Relaxed structures from a DFT study of C at the coincidence interface of Ir(111) with N-terminated wurtzite AlN(000-1)

They can include metastable forms and reference structures, such as a clean host or a free molecule. Learned potentials proposed many of the starting structures, and made any amorphous part.

A periodic cell (Al36CIr69N36), relaxed in r2SCAN with the first 30 atoms held:
142
Lattice="8.1561 4.7089 0 -8.1561 4.7089 0 0 0 23.4527" pbc="T T T"
N -0.908 1.564 20.079
N -3.626 3.134 20.088
N 1.811 3.134 20.088
N -3.626 6.273 20.079
N 1.811 6.273 20.079
N -0.908 7.843 20.088
N -6.345 4.703 20.174
N -0.908 4.703 20.174
N 4.53 4.703 20.174
Al -2.703 1.592 20.73
Al 2.735 1.592 20.73
Al 0.014 3.104 20.73
Al -2.753 4.704 20.73
Al 2.684 4.704 20.73
Al 8.121 4.704 20.73
Al 0.016 6.301 20.73
Al -2.704 7.813 20.73
Al 2.733 7.813 20.73
Ir -2.273 2.333 23.183
Ir 3.165 2.333 23.183
Ir 0.44 2.362 23.183
Ir -6.345 4.703 23.171
Ir -3.609 4.707 23.183
Ir -0.908 4.703 23.171
Ir 1.828 4.707 23.183
Ir 4.53 4.703 23.171
Ir 7.265 4.707 23.183
Ir 0.446 7.042 23.183
Ir -2.278 7.071 23.183
Ir 3.159 7.071 23.183
Ir -0.907 1.569 1.94
Ir 1.822 1.561 1.926
Ir -4.997 3.915 1.928
Ir -2.271 3.935 1.925
Ir 0.44 3.912 1.926
Ir 3.169 3.934 1.926
Ir 5.877 3.914 1.926
Ir -3.63 6.277 1.94
Ir -0.899 6.269 1.927
Ir 1.812 6.277 1.938
Ir 4.542 6.271 1.927
Ir 0.45 8.644 1.923
Ir 0.463 0.792 4.147
Ir -3.625 3.139 4.126
Ir -0.923 3.148 4.147
Ir 1.813 3.139 4.117
Ir 4.521 3.145 4.148
Ir -2.257 5.503 4.149
Ir 0.454 5.484 4.142
Ir 3.184 5.507 4.148
Ir 5.891 5.479 4.144
Ir -0.907 7.849 4.12
Ir 1.801 7.849 4.136
Ir -4.978 5.478 4.153
Ir 0.445 2.356 6.343
Ir 3.176 2.368 6.348
Ir 1.816 4.717 6.332
Ir 0.453 7.066 6.341
Ir -2.27 2.362 6.357
Ir -6.348 4.705 6.354
Ir -3.628 4.711 6.372
Ir -0.907 4.717 6.354
Ir 4.533 4.718 6.355
Ir 7.251 4.712 6.356
Ir -2.263 7.067 6.358
Ir 3.17 7.08 6.368
Ir 1.772 1.643 8.526
Ir 0.458 3.997 8.524
Ir -0.955 1.582 8.592
Ir -2.269 3.911 8.574
Ir 3.186 3.93 8.553
Ir -4.976 3.97 8.612
Ir 5.913 3.96 8.572
Ir -3.61 6.29 8.618
Ir -0.957 6.303 8.597
Ir 1.821 6.283 8.604
Ir 4.494 6.319 8.598
Ir 0.452 8.564 8.569
C 1.221 1.943 10.451
Ir 4.795 3.165 10.728
Ir 3.03 5.245 10.727
Ir -2.359 5.266 10.716
Ir 0.324 5.718 10.729
Ir 5.728 5.697 10.743
Ir -5.133 5.829 10.746
Ir 2.055 7.813 10.727
Ir 0.164 0.389 10.787
Ir -0.403 3.085 10.766
N -2.684 4.704 12.701
N 2.734 4.715 12.732
N 0.023 6.221 12.742
N 5.459 6.228 12.734
N -2.753 7.813 12.732
N 2.684 7.821 12.72
N -0.01 3.106 12.818
N -5.406 6.22 12.799
N -0.004 9.396 12.805
Al -3.623 3.119 13.171
Al 1.834 3.113 13.229
Al -0.918 7.8 13.218
Al -0.911 1.544 13.329
Al -6.34 4.677 13.296
Al -0.896 4.677 13.291
Al 4.532 4.682 13.281
Al -3.613 6.239 13.302
Al 1.816 6.254 13.304
N -3.623 3.121 15.112
N -0.909 7.819 15.141
N -0.908 1.548 15.212
N 1.824 3.123 15.152
N -6.342 4.685 15.188
N -0.906 4.69 15.184
N 4.534 4.688 15.176
N -3.613 6.253 15.195
N 1.815 6.258 15.194
Al 0.01 3.127 15.744
Al -2.713 4.678 15.745
Al 2.727 4.685 15.749
Al -5.437 6.257 15.742
Al -0.005 6.257 15.748
Al 5.427 6.263 15.742
Al -2.714 7.832 15.747
Al 2.729 7.834 15.742
Al 0.003 9.386 15.745
N 0.003 3.134 17.641
N -2.712 4.687 17.64
N 2.728 4.692 17.643
N -5.442 6.26 17.64
N -0.006 6.261 17.643
N 5.427 6.263 17.639
N -2.718 7.843 17.642
N 2.723 7.842 17.638
N 0.007 9.397 17.642
Al -0.906 1.557 18.193
Al -3.625 3.126 18.212
Al 1.814 3.126 18.209
Al -6.342 4.695 18.232
Al -0.905 4.694 18.234
Al 4.532 4.697 18.236
Al -3.624 6.264 18.196
Al 1.814 6.266 18.197
Al -0.906 7.835 18.211

A periodic cell (Al36CIr69N36), relaxed in r2SCAN with the first 30 atoms held:
142
Lattice="8.1561 4.7089 0 -8.1561 4.7089 0 0 0 23.4527" pbc="T T T"
N -0.908 1.564 20.079
N -3.626 3.134 20.088
N 1.811 3.134 20.088
N -3.626 6.273 20.079
N 1.811 6.273 20.079
N -0.908 7.843 20.088
N -6.345 4.703 20.174
N -0.908 4.703 20.174
N 4.53 4.703 20.174
Al -2.703 1.592 20.73
Al 2.735 1.592 20.73
Al 0.014 3.104 20.73
Al -2.753 4.704 20.73
Al 2.684 4.704 20.73
Al 8.121 4.704 20.73
Al 0.016 6.301 20.73
Al -2.704 7.813 20.73
Al 2.733 7.813 20.73
Ir -2.273 2.333 23.183
Ir 3.165 2.333 23.183
Ir 0.44 2.362 23.183
Ir -6.345 4.703 23.171
Ir -3.609 4.707 23.183
Ir -0.908 4.703 23.171
Ir 1.828 4.707 23.183
Ir 4.53 4.703 23.171
Ir 7.265 4.707 23.183
Ir 0.446 7.042 23.183
Ir -2.278 7.071 23.183
Ir 3.159 7.071 23.183
Ir -0.91 1.563 1.939
Ir 1.822 1.559 1.926
Ir -4.996 3.911 1.927
Ir -2.27 3.932 1.929
Ir 0.438 3.913 1.924
Ir 3.168 3.928 1.926
Ir 5.877 3.908 1.926
Ir -3.626 6.272 1.94
Ir -0.898 6.268 1.928
Ir 1.811 6.272 1.94
Ir 4.54 6.265 1.928
Ir 0.452 8.64 1.924
Ir 0.458 0.791 4.137
Ir -3.625 3.132 4.12
Ir -0.916 3.141 4.146
Ir 1.815 3.134 4.126
Ir 4.518 3.143 4.146
Ir -4.985 5.476 4.146
Ir -2.254 5.501 4.15
Ir 0.458 5.475 4.146
Ir 3.181 5.497 4.147
Ir -0.906 7.847 4.124
Ir 1.797 7.849 4.148
Ir 5.892 5.481 4.154
Ir 0.452 2.348 6.344
Ir -6.348 4.713 6.348
Ir -3.626 4.704 6.341
Ir 1.811 4.702 6.349
Ir 0.458 7.064 6.35
Ir -2.261 2.356 6.363
Ir 3.172 2.351 6.363
Ir -0.903 4.709 6.353
Ir 4.534 4.705 6.355
Ir 7.252 4.704 6.351
Ir -2.255 7.057 6.362
Ir 3.182 7.054 6.352
Ir -0.906 1.547 8.623
Ir 1.74 1.6 8.57
Ir -5.009 3.868 8.554
Ir -2.207 3.86 8.569
Ir 0.475 3.945 8.586
Ir 3.156 3.889 8.582
Ir 5.932 3.929 8.595
Ir 1.815 6.246 8.612
Ir 4.511 6.243 8.577
Ir -0.896 6.296 8.563
Ir -3.618 6.363 8.552
Ir 0.464 8.601 8.592
C -3.766 4.716 9.822
Ir 0.316 0.549 10.738
Ir -0.587 3.109 10.749
Ir 3.066 5.252 10.731
Ir 0.356 5.691 10.716
Ir 5.761 5.729 10.738
Ir 2.002 7.798 10.74
Ir 4.812 3.176 10.754
Ir -5.165 5.758 10.761
Ir -2.297 5.306 10.864
N 0.01 0.023 12.741
N 2.731 4.738 12.735
N -0.001 6.234 12.728
N 5.458 6.253 12.736
N 2.676 7.836 12.727
N -0.025 3.126 12.754
N 5.403 3.139 12.753
N -2.696 4.734 12.819
N -5.42 6.252 12.757
Al -3.633 3.13 13.197
Al 1.816 3.141 13.197
Al -0.907 7.842 13.189
Al -0.906 1.562 13.308
Al -6.347 4.702 13.281
Al -0.894 4.688 13.321
Al 4.529 4.713 13.283
Al -3.625 6.283 13.325
Al 1.802 6.272 13.297
N -3.63 3.132 15.128
N 1.814 3.135 15.128
N -0.906 7.841 15.124
N -0.908 1.564 15.197
N -6.344 4.703 15.176
N -0.899 4.701 15.201
N 4.529 4.708 15.177
N -3.628 6.279 15.209
N 1.807 6.273 15.188
Al 2.708 1.566 15.745
Al -5.436 3.138 15.74
Al 5.443 3.145 15.744
Al -2.719 4.696 15.741
Al 2.72 4.698 15.741
Al -0.008 6.278 15.748
Al 5.427 6.277 15.744
Al 0.001 9.403 15.74
Al 0.009 3.135 15.75
N -5.438 3.142 17.637
N 0.002 3.14 17.643
N 5.439 3.145 17.639
N -2.714 4.697 17.639
N 2.724 4.699 17.638
N -5.448 6.27 17.64
N -0.009 6.272 17.642
N 5.428 6.271 17.639
N 0.005 9.406 17.637
Al -0.907 1.563 18.196
Al -3.627 3.134 18.21
Al 1.812 3.134 18.212
Al -6.345 4.703 18.234
Al -0.908 4.703 18.233
Al 4.53 4.704 18.234
Al -3.626 6.273 18.194
Al 1.811 6.273 18.197
Al -0.907 7.844 18.212

A periodic cell (Al36CIr69N36), relaxed in r2SCAN with the first 30 atoms held:
142
Lattice="8.1561 4.7089 0 -8.1561 4.7089 0 0 0 23.4527" pbc="T T T"
N -0.908 1.564 20.079
N -3.626 3.134 20.088
N 1.811 3.134 20.088
N -3.626 6.273 20.079
N 1.811 6.273 20.079
N -0.908 7.843 20.088
N -6.345 4.703 20.174
N -0.908 4.703 20.174
N 4.53 4.703 20.174
Al -2.703 1.592 20.73
Al 2.735 1.592 20.73
Al 0.014 3.104 20.73
Al -2.753 4.704 20.73
Al 2.684 4.704 20.73
Al 8.121 4.704 20.73
Al 0.016 6.301 20.73
Al -2.704 7.813 20.73
Al 2.733 7.813 20.73
Ir -2.273 2.333 23.183
Ir 3.165 2.333 23.183
Ir 0.44 2.362 23.183
Ir -6.345 4.703 23.171
Ir -3.609 4.707 23.183
Ir -0.908 4.703 23.171
Ir 1.828 4.707 23.183
Ir 4.53 4.703 23.171
Ir 7.265 4.707 23.183
Ir 0.446 7.042 23.183
Ir -2.278 7.071 23.183
Ir 3.159 7.071 23.183
Ir -0.901 1.567 1.939
Ir 1.831 1.561 1.925
Ir -4.987 3.912 1.924
Ir -2.26 3.932 1.925
Ir 0.449 3.911 1.93
Ir 3.176 3.932 1.925
Ir 5.885 3.913 1.928
Ir -3.615 6.276 1.937
Ir -0.886 6.268 1.924
Ir 1.819 6.274 1.94
Ir 4.548 6.269 1.926
Ir 0.46 8.644 1.925
Ir 0.48 0.799 4.145
Ir -3.602 3.136 4.128
Ir 1.824 3.141 4.127
Ir 4.533 3.147 4.146
Ir -4.96 5.484 4.135
Ir -2.234 5.508 4.149
Ir 3.198 5.5 4.147
Ir 5.91 5.482 4.146
Ir -0.89 7.849 4.114
Ir 1.816 7.856 4.136
Ir -0.902 3.146 4.151
Ir 0.474 5.481 4.154
Ir -6.314 4.714 6.324
Ir -3.606 4.721 6.341
Ir -2.233 7.074 6.35
Ir 0.482 7.063 6.341
Ir 3.192 7.07 6.348
Ir -2.246 2.356 6.353
Ir 0.485 2.358 6.381
Ir 3.204 2.357 6.351
Ir -0.885 4.707 6.358
Ir 1.836 4.706 6.364
Ir 4.555 4.71 6.358
Ir 7.275 4.72 6.355
Ir -4.893 3.93 8.535
Ir 0.512 8.587 8.51
Ir -0.91 1.59 8.61
Ir 1.807 1.58 8.585
Ir -2.246 3.887 8.57
Ir 0.498 3.935 8.608
Ir 3.219 3.882 8.582
Ir 5.962 3.935 8.581
Ir -3.55 6.292 8.587
Ir -0.89 6.272 8.564
Ir 1.822 6.251 8.601
Ir 4.496 6.293 8.567
C -6.739 5.116 10.273
Ir -0.722 3.178 10.739
Ir 4.847 3.162 10.742
Ir 3.023 5.246 10.732
Ir -2.355 5.255 10.724
Ir 0.325 5.747 10.742
Ir -4.959 5.785 10.731
Ir 2.049 7.864 10.709
Ir 7.79 4.711 10.797
Ir 5.603 5.874 10.804
N -0.079 3.1 12.702
N -2.731 4.738 12.742
N 2.69 4.726 12.729
N -5.465 6.229 12.732
N 2.63 7.847 12.736
N 5.358 3.126 12.768
N 8.069 4.678 12.833
N -0.012 6.221 12.754
N 5.377 6.278 12.797
Al 1.774 3.121 13.17
Al -3.686 3.168 13.211
Al -0.963 1.556 13.315
Al -6.409 4.7 13.288
Al -0.937 4.682 13.289
Al 4.482 4.699 13.294
Al -3.672 6.266 13.31
Al 1.779 6.27 13.305
Al -0.967 7.785 13.252
N -3.668 3.141 15.137
N 1.776 3.126 15.111
N -0.945 1.561 15.201
N -6.389 4.699 15.179
N -0.936 4.687 15.181
N 4.496 4.696 15.186
N -3.662 6.264 15.2
N 1.782 6.267 15.196
N -0.949 7.811 15.167
Al 2.674 1.559 15.738
Al -0.023 3.128 15.746
Al -2.747 4.693 15.747
Al 2.687 4.687 15.74
Al 5.39 6.275 15.742
Al 2.686 7.847 15.746
Al -0.041 9.392 15.743
Al 5.402 3.129 15.755
Al -0.035 6.255 15.755
N 2.689 1.557 17.636
N -0.016 3.136 17.641
N 5.415 3.138 17.648
N -2.73 4.695 17.642
N 2.704 4.692 17.637
N -0.025 6.26 17.647
N 5.407 6.268 17.639
N 2.698 7.849 17.641
N -0.016 9.402 17.64
Al -0.926 1.559 18.195
Al -3.644 3.132 18.21
Al 1.795 3.129 18.212
Al -6.365 4.701 18.234
Al -0.923 4.697 18.237
Al 4.511 4.701 18.235
Al -3.645 6.269 18.197
Al 1.796 6.268 18.197
Al -0.925 7.836 18.209

A periodic cell (Al36CIr69N36), relaxed in r2SCAN with the first 30 atoms held:
142
Lattice="8.1561 4.7089 0 -8.1561 4.7089 0 0 0 23.4527" pbc="T T T"
N -0.908 1.564 20.079
N -3.626 3.134 20.088
N 1.811 3.134 20.088
N -3.626 6.273 20.079
N 1.811 6.273 20.079
N -0.908 7.843 20.088
N -6.345 4.703 20.174
N -0.908 4.703 20.174
N 4.53 4.703 20.174
Al -2.703 1.592 20.73
Al 2.735 1.592 20.73
Al 0.014 3.104 20.73
Al -2.753 4.704 20.73
Al 2.684 4.704 20.73
Al 8.121 4.704 20.73
Al 0.016 6.301 20.73
Al -2.704 7.813 20.73
Al 2.733 7.813 20.73
Ir -2.273 2.333 23.183
Ir 3.165 2.333 23.183
Ir 0.44 2.362 23.183
Ir -6.345 4.703 23.171
Ir -3.609 4.707 23.183
Ir -0.908 4.703 23.171
Ir 1.828 4.707 23.183
Ir 4.53 4.703 23.171
Ir 7.265 4.707 23.183
Ir 0.446 7.042 23.183
Ir -2.278 7.071 23.183
Ir 3.159 7.071 23.183
Ir -0.911 1.564 1.939
Ir 1.822 1.558 1.924
Ir -4.997 3.91 1.923
Ir -2.27 3.931 1.925
Ir 0.441 3.909 1.924
Ir 3.169 3.927 1.924
Ir 5.88 3.913 1.924
Ir -3.626 6.273 1.938
Ir -0.896 6.267 1.925
Ir 1.81 6.27 1.939
Ir 4.537 6.267 1.925
Ir 0.449 8.64 1.924
Ir 0.457 0.791 4.138
Ir -3.622 3.131 4.118
Ir -0.919 3.141 4.148
Ir 1.812 3.137 4.118
Ir 4.514 3.14 4.149
Ir -4.976 5.478 4.137
Ir -2.255 5.495 4.147
Ir 0.452 5.475 4.147
Ir 3.183 5.499 4.149
Ir 5.893 5.472 4.148
Ir -0.91 7.84 4.118
Ir 1.798 7.842 4.138
Ir -6.343 4.703 6.3
Ir 1.809 4.701 6.349
Ir 4.531 4.702 6.35
Ir -2.26 7.056 6.349
Ir 0.451 2.347 6.353
Ir 3.174 2.347 6.355
Ir -2.266 2.353 6.35
Ir -3.626 4.708 6.354
Ir -0.907 4.703 6.354
Ir 7.251 4.707 6.355
Ir 0.457 7.057 6.354
Ir 3.17 7.057 6.354
Ir 1.802 1.665 8.527
Ir -4.893 3.876 8.526
Ir 0.37 8.569 8.525
Ir -0.933 1.588 8.608
Ir -2.256 3.905 8.589
Ir 0.46 3.936 8.588
Ir 3.19 3.891 8.58
Ir 5.905 3.949 8.579
Ir 1.807 6.237 8.607
Ir -3.589 6.285 8.607
Ir -0.924 6.271 8.59
Ir 4.498 6.27 8.58
C -6.343 4.704 9.739
Ir -0.654 3.131 10.743
Ir 4.82 3.154 10.738
Ir 3.046 5.227 10.739
Ir -2.393 5.271 10.744
Ir 0.33 5.707 10.744
Ir 5.727 5.728 10.739
Ir 0.219 0.547 10.811
Ir -5.068 5.807 10.812
Ir 2.13 7.755 10.811
N -0.036 3.133 12.744
N 5.409 3.131 12.745
N -2.702 4.735 12.745
N 2.73 4.73 12.746
N 0.019 6.243 12.745
N 5.454 6.25 12.745
N 0 0.031 12.795
N -5.406 6.255 12.795
N 2.687 7.825 12.794
Al -3.619 3.134 13.202
Al 1.809 3.139 13.202
Al -0.909 7.837 13.202
Al -0.917 1.577 13.329
Al -6.344 4.703 13.311
Al -0.906 4.703 13.287
Al 4.531 4.703 13.285
Al -3.608 6.276 13.329
Al 1.807 6.257 13.329
N -3.623 3.135 15.134
N 1.809 3.135 15.134
N -0.907 7.839 15.134
N -0.911 1.569 15.211
N -6.344 4.703 15.195
N -0.907 4.703 15.182
N 4.531 4.703 15.181
N -3.619 6.274 15.211
N 1.809 6.267 15.211
Al 2.712 1.568 15.747
Al -5.431 3.138 15.747
Al 2.721 4.692 15.75
Al 5.425 6.276 15.75
Al -2.711 7.851 15.75
Al -0.001 9.405 15.747
Al 0.005 3.143 15.751
Al -2.714 4.694 15.751
Al -0.011 6.273 15.751
N -5.436 3.141 17.642
N 0.001 3.143 17.644
N 5.438 3.144 17.643
N -2.712 4.697 17.644
N 2.726 4.697 17.644
N -5.446 6.271 17.642
N -0.01 6.27 17.645
N 5.427 6.27 17.644
N 0.005 9.407 17.642
Al -0.908 1.564 18.196
Al -3.626 3.134 18.213
Al 1.812 3.133 18.213
Al -6.345 4.703 18.234
Al -0.907 4.703 18.238
Al 4.53 4.703 18.237
Al -3.625 6.273 18.196
Al 1.812 6.272 18.196
Al -0.907 7.843 18.213

A periodic cell (Al36CIr69N36), relaxed in r2SCAN with the first 30 atoms held:
142
Lattice="8.1561 4.7089 0 -8.1561 4.7089 0 0 0 23.4527" pbc="T T T"
N -0.908 1.564 20.079
N -3.626 3.134 20.088
N 1.811 3.134 20.088
N -3.626 6.273 20.079
N 1.811 6.273 20.079
N -0.908 7.843 20.088
N -6.345 4.703 20.174
N -0.908 4.703 20.174
N 4.53 4.703 20.174
Al -2.703 1.592 20.73
Al 2.735 1.592 20.73
Al 0.014 3.104 20.73
Al -2.753 4.704 20.73
Al 2.684 4.704 20.73
Al 8.121 4.704 20.73
Al 0.016 6.301 20.73
Al -2.704 7.813 20.73
Al 2.733 7.813 20.73
Ir -2.273 2.333 23.183
Ir 3.165 2.333 23.183
Ir 0.44 2.362 23.183
Ir -6.345 4.703 23.171
Ir -3.609 4.707 23.183
Ir -0.908 4.703 23.171
Ir 1.828 4.707 23.183
Ir 4.53 4.703 23.171
Ir 7.265 4.707 23.183
Ir 0.446 7.042 23.183
Ir -2.278 7.071 23.183
Ir 3.159 7.071 23.183
Ir -0.894 1.56 1.935
Ir 1.837 1.554 1.922
Ir -4.979 3.905 1.923
Ir -2.25 3.926 1.924
Ir 0.457 3.907 1.924
Ir 3.185 3.92 1.918
Ir 5.897 3.906 1.921
Ir -3.608 6.267 1.938
Ir -0.88 6.263 1.924
Ir 1.829 6.265 1.935
Ir 4.558 6.26 1.922
Ir 0.47 8.637 1.92
Ir 0.493 0.782 4.14
Ir -3.588 3.119 4.112
Ir -0.881 3.128 4.147
Ir 1.845 3.125 4.119
Ir 4.553 3.135 4.139
Ir -4.95 5.467 4.136
Ir -2.216 5.488 4.139
Ir 0.488 5.469 4.148
Ir 3.216 5.479 4.131
Ir 5.929 5.465 4.145
Ir -0.869 7.836 4.113
Ir 1.832 7.837 4.135
Ir 3.228 2.341 6.344
Ir -6.298 4.688 6.327
Ir -3.577 4.689 6.33
Ir 1.857 4.686 6.343
Ir 3.227 7.026 6.324
Ir -2.2 7.052 6.329
Ir -2.214 2.336 6.354
Ir 0.505 2.333 6.361
Ir -0.856 4.689 6.354
Ir 4.58 4.694 6.351
Ir 7.304 4.695 6.364
Ir 0.503 7.055 6.353
Ir 1.873 1.556 8.527
Ir -4.935 3.836 8.467
Ir -3.513 6.332 8.509
Ir -0.843 1.557 8.622
Ir -2.199 3.876 8.552
Ir 0.539 3.918 8.594
Ir 3.224 3.87 8.58
Ir 5.995 3.927 8.586
Ir 1.862 6.236 8.593
Ir -0.86 6.267 8.571
Ir 4.571 6.269 8.573
Ir 0.524 8.595 8.598
Ir -4.773 5.33 10.503
Ir 4.808 3.135 10.698
Ir -0.658 3.165 10.729
Ir 3.085 5.246 10.725
Ir -2.294 5.282 10.707
Ir 0.368 5.704 10.723
Ir 5.798 5.692 10.727
Ir 2.119 7.765 10.7
Ir 0.382 0.621 10.82
C 2.042 1.274 11.604
N 5.294 3.134 12.732
N -2.822 4.771 12.725
N 2.661 4.761 12.748
N -0.049 6.263 12.727
N 5.392 6.264 12.728
N -0.154 3.178 12.771
N 8.053 4.729 12.807
N 2.609 7.877 12.759
N 2.436 1.623 12.852
Al -3.695 3.144 13.178
Al -1.012 7.836 13.18
Al -0.99 1.589 13.324
Al 1.633 3.297 13.305
Al 4.46 4.728 13.273
Al -1.02 4.75 13.278
Al -3.732 6.298 13.284
Al 1.743 6.304 13.298
Al -6.517 4.612 13.413
N -3.688 3.148 15.121
N -0.983 7.851 15.124
N -0.97 1.587 15.215
N 1.729 3.182 15.184
N -6.416 4.708 15.246
N -0.987 4.734 15.177
N 4.469 4.723 15.175
N -3.733 6.292 15.167
N 1.749 6.294 15.196
Al 5.369 3.152 15.734
Al -2.795 4.717 15.735
Al -0.072 6.293 15.744
Al 5.368 6.292 15.746
Al 2.628 1.593 15.772
Al -0.083 3.171 15.769
Al 2.669 4.731 15.764
Al 8.069 4.706 15.766
Al 2.676 7.85 15.767
N 5.396 3.147 17.631
N -2.757 4.713 17.63
N 2.692 4.713 17.649
N -0.045 6.28 17.639
N 5.39 6.28 17.64
N 2.668 1.574 17.652
N -0.045 3.158 17.654
N 8.116 4.705 17.651
N 2.686 7.858 17.651
Al -0.945 1.574 18.204
Al -3.657 3.143 18.217
Al 1.774 3.15 18.218
Al -6.382 4.709 18.241
Al -0.948 4.718 18.241
Al 4.499 4.712 18.241
Al -3.663 6.283 18.204
Al 1.777 6.282 18.205
Al -0.946 7.847 18.215

A periodic cell (Al36CIr69N36), relaxed in r2SCAN with the first 30 atoms held:
142
Lattice="8.1561 4.7089 0 -8.1561 4.7089 0 0 0 23.4527" pbc="T T T"
N -0.908 1.564 20.079
N -3.626 3.134 20.088
N 1.811 3.134 20.088
N -3.626 6.273 20.079
N 1.811 6.273 20.079
N -0.908 7.843 20.088
N -6.345 4.703 20.174
N -0.908 4.703 20.174
N 4.53 4.703 20.174
Al -2.703 1.592 20.73
Al 2.735 1.592 20.73
Al 0.014 3.104 20.73
Al -2.753 4.704 20.73
Al 2.684 4.704 20.73
Al 8.121 4.704 20.73
Al 0.016 6.301 20.73
Al -2.704 7.813 20.73
Al 2.733 7.813 20.73
Ir -2.273 2.333 23.183
Ir 3.165 2.333 23.183
Ir 0.44 2.362 23.183
Ir -6.345 4.703 23.171
Ir -3.609 4.707 23.183
Ir -0.908 4.703 23.171
Ir 1.828 4.707 23.183
Ir 4.53 4.703 23.171
Ir 7.265 4.707 23.183
Ir 0.446 7.042 23.183
Ir -2.278 7.071 23.183
Ir 3.159 7.071 23.183
Ir -0.904 1.55 1.942
Ir 1.828 1.544 1.925
Ir -4.991 3.896 1.925
Ir -2.264 3.919 1.928
Ir 0.444 3.897 1.928
Ir 3.173 3.918 1.927
Ir 5.883 3.899 1.927
Ir -3.619 6.257 1.943
Ir -0.891 6.253 1.923
Ir 1.818 6.255 1.939
Ir 4.547 6.254 1.927
Ir 0.453 8.626 1.927
Ir 0.475 0.76 4.143
Ir -3.615 3.108 4.123
Ir 1.823 3.108 4.114
Ir -4.973 5.449 4.15
Ir 0.463 5.449 4.15
Ir -2.253 5.475 4.131
Ir 5.905 5.452 4.142
Ir -0.902 7.816 4.134
Ir 1.808 7.814 4.127
Ir -0.9 3.108 4.166
Ir 4.531 3.115 4.153
Ir 3.191 5.471 4.16
Ir -6.322 4.656 6.339
Ir -0.907 4.68 6.341
Ir -2.251 2.319 6.361
Ir 0.471 2.309 6.362
Ir 3.198 2.312 6.356
Ir -3.612 4.663 6.361
Ir 1.822 4.661 6.358
Ir 4.549 4.668 6.362
Ir 7.262 4.676 6.359
Ir -2.244 7.02 6.361
Ir 0.479 7.026 6.352
Ir 3.193 7.015 6.353
Ir 1.822 1.459 8.528
Ir 0.511 3.885 8.546
Ir -0.902 1.507 8.602
Ir 3.236 3.8 8.594
Ir -4.943 3.862 8.565
Ir -2.263 3.864 8.598
Ir 5.972 3.905 8.589
Ir -3.597 6.185 8.612
Ir 4.532 6.227 8.586
Ir -0.928 6.259 8.563
Ir 1.865 6.254 8.578
Ir 0.494 8.541 8.591
C 1.085 3.771 10.483
Ir 0.381 0.551 10.727
Ir 4.854 3.107 10.745
Ir -2.329 5.328 10.708
Ir 5.798 5.654 10.727
Ir 2 7.804 10.699
Ir 2.397 2.388 10.827
Ir -0.755 3.119 10.782
Ir 3.103 5.274 10.758
Ir 0.393 5.63 10.75
N -0.001 0.087 12.732
N -2.711 1.58 12.727
N -5.487 3.245 12.663
N 5.41 3.186 12.746
N -2.755 4.824 12.68
N 0.019 6.297 12.732
N 2.663 1.723 12.787
N -0.13 3.201 12.843
N 2.737 4.843 12.806
Al -3.638 3.191 13.139
Al -6.354 4.817 13.243
Al -0.903 7.896 13.186
Al -0.937 1.612 13.33
Al 1.73 3.279 13.299
Al -0.966 4.787 13.308
Al 4.527 4.762 13.301
Al -3.676 6.352 13.275
Al 1.812 6.381 13.306
N -3.64 3.185 15.092
N -6.351 4.771 15.149
N -0.916 7.893 15.118
N -0.927 1.604 15.217
N 1.771 3.223 15.193
N 4.521 4.749 15.192
N -0.944 4.774 15.195
N -3.656 6.327 15.174
N 1.799 6.349 15.196
Al -0.005 0.032 15.737
Al -2.746 1.615 15.742
Al 2.686 1.633 15.739
Al -5.441 3.208 15.732
Al 5.431 3.182 15.736
Al -2.752 4.75 15.736
Al -0.022 6.331 15.746
Al -0.039 3.197 15.757
Al 2.709 4.769 15.756
N 0.001 0.015 17.636
N -2.74 1.594 17.639
N 2.698 1.595 17.637
N -5.443 3.18 17.632
N 5.431 3.168 17.635
N -2.731 4.728 17.634
N 2.717 4.737 17.648
N -0.016 6.3 17.641
N -0.02 3.175 17.651
Al -0.918 1.589 18.194
Al -3.636 3.162 18.212
Al 1.798 3.167 18.205
Al -6.351 4.734 18.234
Al -0.923 4.734 18.233
Al 4.524 4.73 18.232
Al -3.638 6.301 18.195
Al 1.805 6.307 18.196
Al -0.914 7.869 18.21
